Relaxed structures: P-3m1 NiTe2(0001) on Fm-3m Cu(111)

4 cells of NiTe2(0001) on 9 of Cu(111), with [1-210] along [10-1]; the film is strained by −1.6% and −1.6% in the plane and +2.5% along its normal. The learned potential PET-MAD placed the film on the substrate, for up to three pairs of terminations. DFT then relaxed up to 6 Å on each side of the interface, with the rest of the substrate held and the rest of the film rigid, and the same atoms of each slab alone.

The interface (54 Cu, 12 Ni and 24 Te atoms), relaxed in r2SCAN+rVV10:
90
Lattice="7.5718 0 0 -3.7859 6.5574 0 0 0 40.32" pbc="T T F"
Cu 1.262 0.724 7.107
Cu 3.786 0.724 7.107
Cu 6.31 0.724 7.107
Cu 0.001 2.909 7.107
Cu 2.524 2.909 7.107
Cu 5.048 2.909 7.107
Cu -1.261 5.095 7.107
Cu 1.262 5.095 7.107
Cu 3.786 5.095 7.107
Cu 0 1.452 9.134
Cu 2.524 1.452 9.134
Cu 5.048 1.452 9.134
Cu -1.262 3.638 9.134
Cu 1.262 3.638 9.134
Cu 3.786 3.638 9.134
Cu -2.524 5.824 9.134
Cu 0 5.824 9.134
Cu 2.524 5.824 9.134
Cu 0.005 0.002 11.167
Cu 2.529 0.002 11.167
Cu 5.053 0.002 11.167
Cu -1.257 2.188 11.167
Cu 1.267 2.188 11.167
Cu 3.791 2.188 11.167
Cu -2.519 4.374 11.167
Cu 0.005 4.374 11.167
Cu 2.529 4.374 11.167
Cu 1.266 0.73 13.218
Cu 3.789 0.728 13.222
Cu 6.314 0.73 13.222
Cu 0.003 2.918 13.221
Cu 2.527 2.918 13.228
Cu 5.052 2.914 13.216
Cu -1.257 5.101 13.21
Cu 1.266 5.105 13.224
Cu 3.79 5.103 13.215
Cu 0.011 1.464 15.27
Cu 2.523 1.456 15.277
Cu 5.045 1.46 15.272
Cu 1.259 3.645 15.281
Cu 3.796 3.65 15.271
Cu -1.265 3.653 15.266
Cu -2.515 5.825 15.263
Cu -0.011 5.82 15.279
Cu 2.53 5.823 15.273
Cu 2.518 0.009 17.335
Cu 7.564 0.011 17.283
Cu 3.785 2.19 17.309
Cu 6.309 2.184 17.28
Cu -2.526 4.381 17.339
Cu -0.001 4.367 17.346
Cu 2.52 4.372 17.321
Cu 1.255 6.554 17.28
Cu 1.27 2.195 17.352
Te 2.841 3.041 19.649
Te -0.928 3.063 19.678
Te -2.812 6.315 19.665
Te 0.958 6.321 19.77
Ni 0.952 1.955 21.061
Ni 4.731 1.967 21.084
Ni -0.943 5.234 21.099
Ni 2.85 5.225 21.084
Te 2.829 0.873 22.415
Te 6.634 0.87 22.385
Te 0.949 4.13 22.423
Te 4.732 4.145 22.41
Te -0.907 3.025 25.073
Te 2.879 3.025 25.073
Te -2.8 6.303 25.073
Te 0.986 6.303 25.073
Ni 0.986 1.932 26.409
Ni 4.772 1.932 26.409
Ni -0.907 5.21 26.409
Ni 2.879 5.21 26.409
Te 2.879 0.839 27.744
Te 6.665 0.839 27.744
Te 0.986 4.117 27.744
Te 4.772 4.117 27.744
Te -0.903 3.02 30.523
Te 2.883 3.02 30.523
Te -2.796 6.299 30.523
Te 0.99 6.299 30.523
Ni 0.992 1.928 31.84
Ni 4.778 1.928 31.84
Ni -0.901 5.206 31.84
Ni 2.885 5.206 31.84
Te 2.883 0.835 33.207
Te 6.669 0.835 33.207
Te 0.99 4.114 33.207
Te 4.776 4.114 33.207

The strained slab of P-3m1 NiTe2(0001) alone (12 Ni and 24 Te atoms), relaxed in r2SCAN+rVV10:
36
Lattice="7.5718 0 0 -3.7859 6.5574 0 0 0 26.88" pbc="T T F"
Te -0.934 3.02 6.689
Te 2.852 3.02 6.689
Te -2.827 6.299 6.689
Te 0.959 6.299 6.689
Ni 0.953 1.93 8.039
Ni 4.739 1.93 8.039
Ni -0.94 5.209 8.039
Ni 2.846 5.209 8.039
Te 2.842 0.84 9.351
Te 6.628 0.84 9.351
Te 0.949 4.118 9.351
Te 4.735 4.118 9.351
Te -0.949 3.035 12.105
Te 2.837 3.035 12.105
Te -2.842 6.314 12.105
Te 0.944 6.314 12.105
Ni 0.944 1.942 13.441
Ni 4.73 1.942 13.441
Ni -0.949 5.221 13.441
Ni 2.837 5.221 13.441
Te 2.837 0.849 14.776
Te 6.622 0.849 14.776
Te 0.944 4.128 14.776
Te 4.73 4.128 14.776
Te -0.946 3.031 17.555
Te 2.84 3.031 17.555
Te -2.839 6.31 17.555
Te 0.947 6.31 17.555
Ni 0.949 1.938 18.872
Ni 4.735 1.938 18.872
Ni -0.944 5.217 18.872
Ni 2.842 5.217 18.872
Te 2.841 0.846 20.239
Te 6.626 0.846 20.239
Te 0.948 4.125 20.239
Te 4.734 4.125 20.239
